Relaxed surfaces of HfN (Fm-3m)

Miller indices refer to the conventional cell with roughly a = 4.5 Å. A slab's termination, or an adsorbate's site, needn't be the most stable one. Unless it was free, the lattice is the bulk crystal's, which may come from another functional.

A (100) slab (6 Hf and 6 N atoms), relaxed in PBEsol:
12
Lattice="3.1828 0 0 0 3.1828 0 0 0 26.2531" pbc="T T F"
N 1.591 1.591 7.429
Hf 0 0 7.624
N 0 0 9.729
Hf 1.591 1.591 9.779
Hf 0 0 11.958
N 1.591 1.591 12.052
N 0 0 14.201
Hf 1.591 1.591 14.295
Hf 0 0 16.474
N 1.591 1.591 16.524
Hf 1.591 1.591 18.629
N 0 0 18.824
